Relaxed structures from a DFT study of these cases:
- W on In's site with added H near the interface of amorphous HfO2 on amorphous In3GaZn2O8
- W on In's site near the interface of amorphous HfO2 on amorphous In3GaZn2O8

They can include metastable forms and reference structures, such as a clean host or a free molecule. Learned potentials proposed many of the starting structures, and made any amorphous part.

A periodic cell (Ga10HHf40In29O160WZn20, charge +4), relaxed in r2SCAN:
261
Lattice="11 0 0 0 11 0 0 0 26.6804" pbc="T T T"
O 7.92 0.973 -0.001
O 4.339 5.758 0.344
In 1.722 9.267 0.251
O 5.054 0.051 0.536
O 3.461 8.275 0.749
Ga 0.839 4.101 0.753
O 10.523 5.42 0.937
In 9.638 1.852 0.95
Zn 5.001 1.922 1.058
O 0.413 7.812 1.159
O 6.986 5.339 1.415
Zn 6.905 7.417 1.399
O 7.415 9.644 1.459
O 8.857 7.356 1.605
In 9.577 9.422 1.788
In 1.867 0.978 1.947
O 0.559 2.636 1.923
In 4.846 9.523 1.945
O 0.658 10.256 1.883
O 1.933 5.055 2.021
Zn 7.173 0.478 2.067
In 3.637 6.525 2.119
In 8.861 5.279 2.308
O 3.531 2.187 2.394
Zn 5.873 4.143 2.377
Ga 0.712 6.456 2.413
O 9.189 0.443 2.488
O 6.372 2.304 2.479
O 9.105 3.223 2.775
O 5.385 7.63 2.76
O 3.106 10.432 2.946
Zn 2.987 3.803 3.29
O 2.09 7.328 3.351
O 4.575 5.012 3.472
O 5.803 10.759 3.471
In 1.474 9.258 3.607
O 10.501 5.897 3.692
Zn 4.26 0.898 3.762
Zn 7.701 2.354 3.894
In 10.934 3.452 3.946
O 10.228 9.114 3.902
O 7.887 5.65 4.222
O 0.655 1.348 4.254
In 9.949 0.169 4.488
In 5.808 6.56 4.584
In 9.236 7.386 4.665
O 1.81 3.883 4.831
O 8.019 0.692 4.991
O 7.278 8.073 4.996
In 6.675 9.975 5.212
O 3.538 1.551 5.409
O 7.009 3.062 5.608
O 3.871 6.923 5.579
O 9.77 3.696 5.673
O 1.79 9.319 5.681
Ga 8.069 4.61 5.773
In 2.54 5.355 6.084
Ga 3.393 8.577 6.136
O 4.721 9.849 6.139
In 1.54 1.421 6.153
O 6.238 5.394 6.278
O 10.68 0.135 6.522
Zn 5.3 3.563 6.51
O 9.89 7.972 6.58
Ga 4.255 0.531 6.759
Zn 0.272 9.27 6.902
In 7.574 1.458 6.958
O 7.298 10.395 7.209
O 5.506 1.692 7.425
O 3.75 4.263 7.368
O 8.706 5.377 7.448
O 0.963 5.571 7.408
In 10.496 4.011 7.677
O 2.731 0.408 7.781
O 0.813 2.325 7.951
Zn 6.649 5.947 8.005
Ga 9.19 7.083 7.968
O 3.066 8.185 7.976
O 8.987 2.396 8.117
H 3.839 7.752 8.383
In 10.293 0.661 8.519
O 7.495 7.504 8.798
Zn 1.426 6.616 8.927
O 0.492 9.742 8.867
O 6.237 4.446 9.145
In 6.955 9.621 9.05
O 10.492 7.093 9.345
In 2.657 9.93 9.295
Zn 5.313 1.282 9.381
Zn 2.08 1.969 9.38
In 4.189 4.445 9.396
O 8.968 10.102 9.634
O 7.174 1.321 9.723
O 4.912 10.335 9.672
In 7.914 3.407 9.813
O 9.95 4.303 9.812
O 3.924 2.459 9.898
O 4.807 7.021 10.02
O 2.656 5.619 10.188
Ga 10.324 8.892 10.178
O 2.049 8.05 10.339
O 10.355 1.189 10.512
O 2.369 0.386 10.734
Ga 9.725 5.934 10.826
In 6.845 7.034 11.007
In 8.416 0.608 11.219
O 1.541 2.858 11.183
O 9.078 7.699 11.223
O 6.745 9.12 11.19
O 7.94 5.31 11.267
W 3.475 7.368 11.279
In 10.506 3.008 11.631
Ga 5.293 10.177 11.638
Zn 0.747 0.386 11.736
O 8.436 2.709 11.811
O 3.796 9.029 11.873
O 10.883 9.576 11.915
In 3.592 1.87 11.963
In 1.962 4.692 12.006
O 3.94 3.985 12.206
O 10.85 5.267 12.167
O 5.494 0.927 12.252
O 5.209 6.732 12.507
O 2.599 6.61 12.712
Zn 7.978 4.236 12.975
In 8.863 8.757 12.985
O 8.13 10.72 13.039
O 10.889 1.415 13.169
Ga 4.866 5.075 13.319
O 2.626 0.928 13.599
In 0.889 8.96 13.623
O 5.34 9.881 13.71
O 6.326 4.141 13.849
O 7.607 7.468 13.931
O 10.453 7.533 13.879
O 1.249 4.017 13.953
Zn 5.796 7.999 13.99
Hf 6.42 0.482 14.32
O 9.297 4.382 14.381
Hf 10.906 5.628 14.352
Zn 3.533 10.375 14.433
Hf 1.257 2.162 14.616
O 2.595 8.593 14.63
Zn 9.888 0.572 14.735
O 5.178 1.925 15.132
O 4.245 5.319 15.065
O 0.385 10.281 15.197
O 8.14 0.397 15.43
Zn 8.194 6.723 15.582
O 10.566 2.222 15.697
O 1.424 6.126 15.715
Hf 3.268 7.024 15.692
O 5.027 8.005 15.742
Hf 5.807 3.894 15.838
O 2.455 2.359 16.222
O 9.927 5.89 16.196
O 5.872 10.782 16.209
O 7.493 2.783 16.34
O 3.047 10.721 16.308
Hf 9.315 3.739 16.423
O 6.865 5.49 16.417
Hf 4.34 1.174 16.911
Hf 1.403 9.648 16.905
O 7.72 7.981 17.044
Hf 5.9 8.968 17.291
Hf 7.827 0.902 17.361
O 4.591 3.407 17.374
O 2.61 7.953 17.409
O 0.17 4.092 17.518
O 10.842 8.213 17.459
Hf 0.52 6.269 17.625
O 9.562 10.694 17.674
Hf 2.081 3.297 17.927
O 8.674 4.651 18.141
O 9.262 2.107 18.219
O 5.976 1.302 18.332
Hf 7.121 6.016 18.384
Hf 9.095 8.82 18.387
O 5.369 7.424 18.478
O 4.548 9.965 18.547
O 2.158 5.228 18.618
O 7.288 10.07 18.557
O 1.299 10.688 18.553
O 3.369 1.844 18.7
O 0.902 2.168 19.134
Hf 10.489 0.597 19.294
O 6.013 4.801 19.332
Hf 10.064 3.704 19.449
Hf 5.257 3.004 19.49
O 10.693 5.888 19.491
O 8.383 7.207 19.507
Hf 3.687 8.21 19.497
O 1.572 7.789 19.853
O 10.037 9.528 20.038
Hf 5.933 10.771 20.09
Hf 2.516 0.725 20.188
O 6.847 2.426 20.528
Hf 1.565 5.832 20.636
O 3.679 6.534 20.617
O 9.815 1.997 20.709
O 8.691 4.538 20.683
O 4.535 1.082 20.773
O 2.751 9.781 20.814
O 5.102 9.081 20.949
O 0.487 4.037 21.035
O 0.635 0.237 21.052
O 4.299 3.713 21.152
Hf 9.314 6.36 21.182
Hf 0.73 9.113 21.255
O 7.375 10.691 21.409
O 2.3 1.986 21.771
O 0.124 6.996 21.885
Hf 7.527 3.495 22.009
Hf 0.303 2.196 22.123
O 8.049 7.625 22.104
Hf 4.422 5.522 22.239
O 6.433 5.212 22.393
O 2.283 5.677 22.522
Hf 4.169 2.197 22.696
Hf 3.915 9.183 22.663
Hf 8.23 9.537 22.684
O 10.24 9.409 22.829
O 1.979 8.592 22.871
O 8.876 5.362 23.07
O 4.205 0.084 23.152
O 6.218 2.39 23.27
O 8.939 2.623 23.286
O 4.802 7.393 23.285
O 4.047 4.086 23.637
O 0.605 0.708 23.74
O 0.464 3.3 23.836
Hf 7.274 6.593 23.814
Hf 1.36 6.875 23.837
O 7.282 8.652 24.272
O 8.623 10.927 24.279
O 3.234 1.886 24.602
Hf 9.737 4.233 24.567
Hf 7.538 1.718 24.692
Hf 10.522 10.274 24.712
O 6.145 0.207 24.941
O 10.946 5.927 24.926
O 3.753 9.228 24.885
O 5.766 5.819 25.006
O 2.808 6.306 25.059
Hf 4.136 0.155 25.287
Hf 1.183 1.925 25.28
O 0.588 8.513 25.257
O 8.062 3.515 25.506
O 8.432 6.264 25.494
Hf 3.854 4.33 25.608
Hf 4.486 7.389 25.6
Hf 7.293 9.882 26.053
O 10.845 0.6 26.217
O 10.609 3.154 26.21
O 9.301 9.161 26.225
O 2.181 3.519 26.322
Zn 6.771 4.699 26.292
O 5.311 3.184 26.354
Hf 10.05 7.138 26.365
O 2.379 0.325 26.516
O 6.027 8.317 26.556

A periodic cell (Ga10HHf40In29O160WZn20, charge +4), relaxed in r2SCAN:
261
Lattice="11 0 0 0 11 0 0 0 26.6804" pbc="T T T"
O 7.921 0.945 0.009
In 1.733 9.235 0.262
O 4.351 5.719 0.35
O 5.071 0.01 0.539
Ga 0.852 4.069 0.749
O 3.474 8.242 0.76
In 9.651 1.818 0.943
O 10.537 5.389 0.938
Zn 5.032 1.889 1.045
O 0.423 7.776 1.156
O 6.987 5.3 1.441
Zn 6.92 7.389 1.42
O 7.436 9.612 1.477
O 8.871 7.327 1.62
In 9.619 9.387 1.798
O 0.58 2.602 1.923
O 0.706 10.2 1.925
In 1.885 0.936 1.959
O 1.945 5.019 2.028
In 4.864 9.488 1.956
Zn 7.2 0.434 2.099
In 3.659 6.49 2.124
In 8.877 5.255 2.313
O 3.552 2.156 2.389
Zn 5.893 4.113 2.439
Ga 0.729 6.431 2.417
O 9.225 0.408 2.488
O 6.369 2.26 2.502
O 9.125 3.196 2.764
O 5.398 7.595 2.788
O 3.143 10.409 2.968
Zn 2.996 3.768 3.28
O 2.115 7.279 3.366
O 4.579 4.987 3.522
O 5.824 10.708 3.51
O 10.523 5.863 3.697
In 1.557 9.217 3.686
Zn 4.301 0.886 3.756
Zn 7.742 2.318 3.879
In 10.954 3.418 3.937
O 10.278 9.077 3.918
O 7.905 5.641 4.228
O 0.686 1.312 4.257
In 9.988 0.123 4.499
In 5.805 6.556 4.635
In 9.26 7.367 4.672
O 1.837 3.808 4.85
O 8.055 0.662 4.971
O 7.297 8.044 5.045
In 6.67 9.94 5.256
O 3.596 1.493 5.425
O 7.048 3.047 5.581
O 9.803 3.679 5.671
O 3.894 6.9 5.719
Ga 8.106 4.595 5.766
O 1.866 9.242 5.767
In 1.591 1.444 6.144
In 2.576 5.304 6.072
O 6.275 5.363 6.303
O 4.757 9.762 6.334
O 10.735 0.112 6.54
Zn 5.342 3.526 6.486
Ga 3.401 8.492 6.452
O 9.949 7.961 6.577
Ga 4.295 0.494 6.8
In 7.638 1.454 6.923
Zn 0.331 9.257 6.943
O 7.402 10.391 7.19
O 5.571 1.669 7.417
O 3.768 4.172 7.352
O 8.754 5.37 7.445
O 1.028 5.534 7.425
In 10.543 4.007 7.675
O 2.762 0.437 7.819
O 0.846 2.322 7.94
Zn 6.733 5.914 8.026
Ga 9.244 7.079 7.963
O 9.028 2.395 8.108
O 2.995 8.095 8.289
In 10.341 0.656 8.521
Zn 1.506 6.794 8.772
O 7.564 7.503 8.805
O 0.582 9.695 8.926
In 7.016 9.656 9.028
O 6.288 4.401 9.141
H 4.501 7.438 9.085
O 10.56 7.09 9.329
In 2.751 9.938 9.316
Zn 5.403 1.32 9.382
Zn 2.117 1.939 9.365
In 4.239 4.384 9.35
O 9.027 10.099 9.614
O 4.989 10.382 9.627
O 7.254 1.279 9.736
In 7.976 3.38 9.804
O 10.009 4.29 9.816
O 3.968 2.431 9.905
O 4.933 7.018 9.877
O 2.802 5.694 10.209
Ga 10.357 8.896 10.18
O 10.419 1.176 10.505
O 2.395 0.357 10.76
Ga 9.819 5.926 10.808
In 7.01 7.097 11.016
O 1.752 7.811 10.974
O 1.594 2.895 11.12
In 8.497 0.589 11.25
O 8.01 5.323 11.244
O 6.796 9.149 11.152
W 3.485 7.194 11.296
O 9.175 7.698 11.261
O 3.866 8.936 11.529
In 10.56 2.997 11.62
Ga 5.325 10.184 11.584
Zn 0.794 0.377 11.816
O 8.476 2.712 11.795
O 10.844 9.617 11.938
In 3.609 1.865 11.966
In 1.987 4.626 12.143
O 5.519 0.931 12.237
O 3.968 3.987 12.197
O 10.937 5.299 12.175
O 5.196 6.704 12.355
Zn 7.982 4.225 12.941
O 2.775 6.545 12.934
In 1.164 8.403 12.987
O 10.813 1.441 13.129
In 9.019 8.773 13.061
O 8.145 10.696 13.065
Ga 4.881 5.079 13.325
O 2.592 0.925 13.542
O 5.221 9.852 13.593
O 6.337 4.149 13.832
O 7.631 7.487 13.868
O 10.571 7.497 13.89
O 1.162 3.876 13.97
Zn 5.844 8.051 13.969
Hf 6.349 0.454 14.302
O 9.205 4.477 14.401
Hf 10.911 5.543 14.401
Zn 3.415 10.362 14.396
O 2.377 8.653 14.597
Zn 9.753 0.632 14.679
Hf 1.147 1.942 14.726
O 5.168 1.927 15.108
O 4.268 5.334 15.057
O 0.479 10.818 15.31
O 8.049 0.409 15.435
Zn 8.199 6.707 15.547
Hf 3.197 7.043 15.593
O 10.409 2.322 15.675
O 1.444 6.004 15.736
O 4.972 8.006 15.663
Hf 5.789 3.893 15.832
O 5.769 10.725 16.131
O 2.428 2.322 16.232
O 9.938 5.925 16.225
O 3.064 10.676 16.295
O 7.453 2.792 16.376
O 6.902 5.463 16.398
Hf 9.245 3.808 16.451
Hf 1.308 9.743 16.785
Hf 4.304 1.166 16.888
O 7.686 7.977 16.999
Hf 5.855 8.952 17.249
O 2.543 7.878 17.33
Hf 7.813 0.932 17.374
O 4.575 3.406 17.355
O 10.817 8.257 17.389
O 0.15 4.111 17.538
Hf 0.579 6.338 17.648
O 9.525 10.698 17.672
Hf 2.049 3.305 17.922
O 9.239 2.108 18.246
O 8.641 4.658 18.195
O 5.945 1.277 18.298
Hf 7.089 6.019 18.373
O 5.325 7.397 18.422
Hf 9.064 8.816 18.354
O 4.517 9.933 18.529
O 7.247 10.05 18.514
O 1.281 10.699 18.506
O 3.356 1.843 18.687
O 2.165 5.209 18.658
O 0.887 2.166 19.131
Hf 10.479 0.586 19.282
O 5.988 4.795 19.324
Hf 3.641 8.179 19.448
Hf 5.241 2.989 19.472
Hf 10.066 3.702 19.452
O 10.682 5.886 19.486
O 8.352 7.208 19.491
O 1.532 7.753 19.786
O 10.031 9.501 20.006
Hf 5.91 10.723 20.07
Hf 2.505 0.694 20.155
O 6.838 2.412 20.501
Hf 1.55 5.806 20.644
O 3.657 6.547 20.634
O 9.816 1.98 20.718
O 8.703 4.522 20.714
O 4.526 1.048 20.751
O 2.729 9.739 20.774
O 5.083 9.045 20.921
O 0.629 0.207 21.033
O 0.49 4.021 21.037
O 4.295 3.687 21.144
Hf 9.3 6.358 21.168
Hf 0.713 9.084 21.229
O 7.357 10.652 21.389
O 2.3 1.949 21.752
O 0.116 6.983 21.876
Hf 7.517 3.463 21.996
Hf 0.31 2.169 22.115
O 8.031 7.612 22.103
Hf 4.419 5.494 22.229
O 6.432 5.182 22.394
O 2.279 5.65 22.53
Hf 3.911 9.139 22.638
Hf 4.165 2.159 22.682
Hf 8.215 9.523 22.689
O 1.973 8.565 22.848
O 10.227 9.394 22.814
O 4.205 0.039 23.138
O 8.882 5.365 23.084
O 6.211 2.352 23.259
O 8.92 2.608 23.291
O 4.809 7.363 23.282
O 4.046 4.055 23.629
O 0.604 0.68 23.736
O 0.46 3.267 23.832
Hf 7.277 6.569 23.816
Hf 1.367 6.855 23.842
O 7.285 8.628 24.285
O 8.622 10.91 24.285
O 3.232 1.843 24.586
Hf 9.735 4.207 24.562
Hf 7.528 1.702 24.699
Hf 10.522 10.245 24.706
O 6.146 0.177 24.943
O 10.95 5.902 24.924
O 3.755 9.19 24.881
O 5.77 5.789 25.012
O 2.815 6.285 25.066
Hf 4.141 0.116 25.279
Hf 1.189 1.895 25.276
O 0.595 8.49 25.256
O 8.07 3.491 25.522
O 8.428 6.24 25.512
Hf 3.871 4.299 25.602
Hf 4.495 7.362 25.604
Hf 7.298 9.858 26.069
O 10.86 0.561 26.22
O 10.62 3.122 26.208
O 9.308 9.134 26.233
O 5.328 3.136 26.326
O 2.194 3.491 26.313
Zn 6.778 4.679 26.309
Hf 10.055 7.107 26.364
O 2.394 0.292 26.522
O 6.034 8.286 26.577

A periodic cell (Ga10HHf40In29O160WZn20, charge +4), relaxed in r2SCAN:
261
Lattice="11 0 0 0 11 0 0 0 26.6804" pbc="T T T"
O 4.325 5.739 0.348
In 1.711 9.246 0.257
O 5.053 0.023 0.53
Ga 0.823 4.087 0.75
O 3.451 8.252 0.747
In 9.62 1.832 0.945
O 10.503 5.402 0.936
Zn 4.995 1.892 1.058
O 0.395 7.788 1.153
O 6.969 5.307 1.425
Zn 6.887 7.387 1.411
O 7.396 9.63 1.473
O 8.837 7.335 1.614
In 9.573 9.397 1.786
In 1.85 0.958 1.934
O 0.545 2.62 1.919
In 4.845 9.493 1.941
O 0.652 10.227 1.891
O 1.913 5.036 2.03
Zn 7.164 0.446 2.113
In 3.625 6.505 2.124
In 8.846 5.257 2.315
O 3.518 2.167 2.399
Zn 5.861 4.11 2.391
Ga 0.696 6.444 2.419
O 9.179 0.418 2.482
O 6.343 2.261 2.51
O 9.086 3.198 2.772
O 5.372 7.602 2.78
O 3.104 10.419 2.909
Zn 2.97 3.788 3.286
O 2.078 7.316 3.344
O 4.562 4.987 3.482
O 5.775 10.707 3.514
In 1.499 9.25 3.629
O 10.484 5.871 3.693
Zn 4.242 0.872 3.753
Zn 7.694 2.34 3.909
In 10.928 3.422 3.937
O 10.223 9.079 3.9
O 0.62 1.306 4.224
O 7.861 5.627 4.235
In 9.922 0.12 4.484
In 5.77 6.531 4.62
In 9.216 7.367 4.664
O 1.813 3.811 4.849
O 7.995 0.655 4.98
O 7.255 8.033 5.045
In 6.614 9.925 5.256
O 3.505 1.417 5.431
O 7.009 3.042 5.635
O 3.828 6.849 5.633
O 9.753 3.667 5.655
O 1.842 9.368 5.688
Ga 8.059 4.595 5.783
In 1.518 1.341 6.105
In 2.566 5.242 6.146
O 6.222 5.378 6.329
Ga 3.33 8.455 6.329
O 4.697 9.733 6.32
O 10.687 0.08 6.516
Zn 5.348 3.541 6.621
O 9.937 7.928 6.569
Ga 4.237 0.457 6.804
In 7.595 1.419 6.944
Zn 0.329 9.217 6.905
O 7.339 10.356 7.203
O 5.522 1.617 7.423
O 3.721 4.1 7.468
O 8.721 5.346 7.454
O 0.991 5.48 7.455
In 10.5 3.981 7.644
O 2.748 0.468 7.92
O 0.807 2.299 7.877
Ga 9.24 7.044 7.96
O 9.013 2.348 8.109
Zn 6.669 5.952 8.053
O 2.778 8.074 8.063
In 10.318 0.62 8.51
Zn 1.537 6.718 8.821
O 7.575 7.473 8.832
O 0.516 9.727 8.892
In 6.97 9.57 9.025
O 6.287 4.322 9.053
Zn 2.199 2.151 9.164
In 2.686 9.8 9.205
O 10.548 7.066 9.336
Zn 5.373 1.205 9.369
In 4.282 4.368 9.466
O 8.987 10.069 9.612
O 7.222 1.267 9.738
O 4.937 10.286 9.691
In 7.968 3.35 9.803
O 10.01 4.242 9.8
O 3.973 2.349 9.94
O 5.012 6.949 10.037
Ga 10.325 8.865 10.149
O 2.79 5.651 10.211
O 10.428 1.117 10.507
O 2.014 7.97 10.691
Ga 9.807 5.881 10.792
O 2.471 10.992 10.995
O 1.649 2.769 11.069
In 7.045 7.08 11.119
In 8.462 0.545 11.232
O 8.005 5.268 11.233
W 3.685 7.214 11.234
O 6.848 9.148 11.173
O 9.179 7.653 11.287
In 10.584 2.96 11.588
Ga 5.397 10.158 11.65
H 2.877 10.32 11.573
Zn 0.714 0.325 11.821
O 8.497 2.667 11.787
O 3.937 8.929 11.808
O 10.932 9.503 11.899
In 3.687 1.908 12.022
In 2.013 4.602 12.023
O 4.045 4.02 12.116
O 10.951 5.231 12.13
O 5.568 0.921 12.254
O 5.292 6.728 12.518
O 2.758 6.504 12.793
In 1.302 8.237 12.845
Zn 7.996 4.17 12.946
O 10.864 1.444 13.127
In 9.137 8.751 13.091
O 8.26 10.682 13.085
Ga 4.904 5.075 13.342
O 2.682 0.918 13.552
O 5.341 9.875 13.687
O 6.342 4.097 13.834
O 10.692 7.428 13.831
O 1.253 3.853 13.898
O 7.718 7.509 13.903
Zn 5.913 8.04 14.037
Hf 6.407 0.486 14.345
O 9.238 4.456 14.381
Hf 10.97 5.486 14.376
Zn 3.474 10.319 14.415
O 2.427 8.616 14.529
Zn 9.799 0.642 14.671
Hf 1.21 1.935 14.718
O 5.168 1.923 15.127
O 4.274 5.327 15.059
O 0.525 10.847 15.321
O 8.109 0.426 15.447
Zn 8.247 6.701 15.57
Hf 3.212 7.052 15.594
O 10.474 2.356 15.652
O 1.483 5.968 15.735
O 4.987 8.018 15.702
Hf 5.799 3.895 15.845
O 2.455 2.319 16.244
O 9.978 5.91 16.195
O 5.852 10.772 16.198
O 3.104 10.654 16.299
O 7.467 2.791 16.369
Hf 9.269 3.799 16.442
O 6.905 5.476 16.391
Hf 1.325 9.752 16.797
Hf 4.322 1.162 16.914
O 7.699 7.979 17.013
O 2.532 7.885 17.318
Hf 5.873 8.963 17.277
Hf 7.817 0.926 17.383
O 4.59 3.407 17.368
O 10.823 8.262 17.38
O 0.165 4.116 17.544
Hf 0.595 6.34 17.631
O 9.534 10.705 17.679
Hf 2.062 3.313 17.927
O 9.255 2.122 18.227
O 8.657 4.676 18.174
O 5.958 1.293 18.332
Hf 7.103 6.028 18.372
O 5.338 7.416 18.45
Hf 9.08 8.822 18.364
O 4.527 9.955 18.54
O 7.265 10.055 18.545
O 1.293 10.709 18.51
O 3.364 1.852 18.7
O 2.176 5.218 18.66
O 0.899 2.176 19.137
Hf 10.489 0.601 19.283
O 5.997 4.808 19.32
Hf 10.071 3.718 19.447
Hf 5.245 3.006 19.486
O 10.693 5.905 19.476
O 8.36 7.217 19.496
Hf 3.656 8.201 19.472
O 1.547 7.775 19.797
O 10.04 9.513 20.011
Hf 5.917 10.749 20.085
Hf 2.508 0.715 20.172
O 6.841 2.434 20.517
Hf 1.552 5.823 20.639
O 3.661 6.561 20.64
O 9.816 1.994 20.707
O 8.696 4.538 20.697
O 4.527 1.069 20.768
O 2.732 9.761 20.789
O 5.084 9.066 20.934
O 0.629 0.224 21.037
O 0.481 4.04 21.037
O 4.29 3.708 21.15
Hf 9.301 6.367 21.168
Hf 0.715 9.1 21.236
O 7.36 10.678 21.404
O 2.293 1.973 21.761
O 0.114 6.998 21.874
Hf 7.52 3.491 22.005
Hf 0.299 2.187 22.118
O 8.032 7.62 22.103
Hf 4.409 5.512 22.242
O 6.421 5.203 22.393
O 2.269 5.665 22.529
Hf 4.159 2.183 22.691
Hf 3.904 9.16 22.651
Hf 8.213 9.531 22.688
O 10.225 9.406 22.815
O 1.968 8.579 22.856
O 4.187 0.063 23.143
O 8.867 5.365 23.073
O 6.207 2.376 23.261
O 8.925 2.616 23.284
O 4.801 7.381 23.287
O 4.036 4.072 23.637
O 0.592 0.697 23.735
O 0.453 3.288 23.833
Hf 7.261 6.584 23.814
Hf 1.35 6.867 23.839
O 7.272 8.642 24.28
O 8.613 10.918 24.28
O 3.223 1.869 24.596
Hf 9.723 4.221 24.563
Hf 7.525 1.706 24.688
Hf 10.511 10.262 24.708
O 6.131 0.193 24.933
O 10.933 5.917 24.924
O 3.744 9.208 24.88
O 5.754 5.802 25.01
O 2.797 6.296 25.061
Hf 4.124 0.135 25.28
Hf 1.171 1.913 25.276
O 0.576 8.503 25.254
O 8.049 3.5 25.506
O 8.413 6.246 25.5
Hf 3.846 4.313 25.61
Hf 4.476 7.374 25.602
Hf 7.275 9.874 26.065
O 10.837 0.584 26.215
O 10.596 3.137 26.205
O 9.285 9.147 26.23
O 2.169 3.506 26.321
Zn 6.761 4.685 26.295
O 5.298 3.164 26.363
Hf 10.032 7.119 26.363
O 2.369 0.306 26.511
O 6.016 8.297 26.569
O 7.903 0.957 26.677
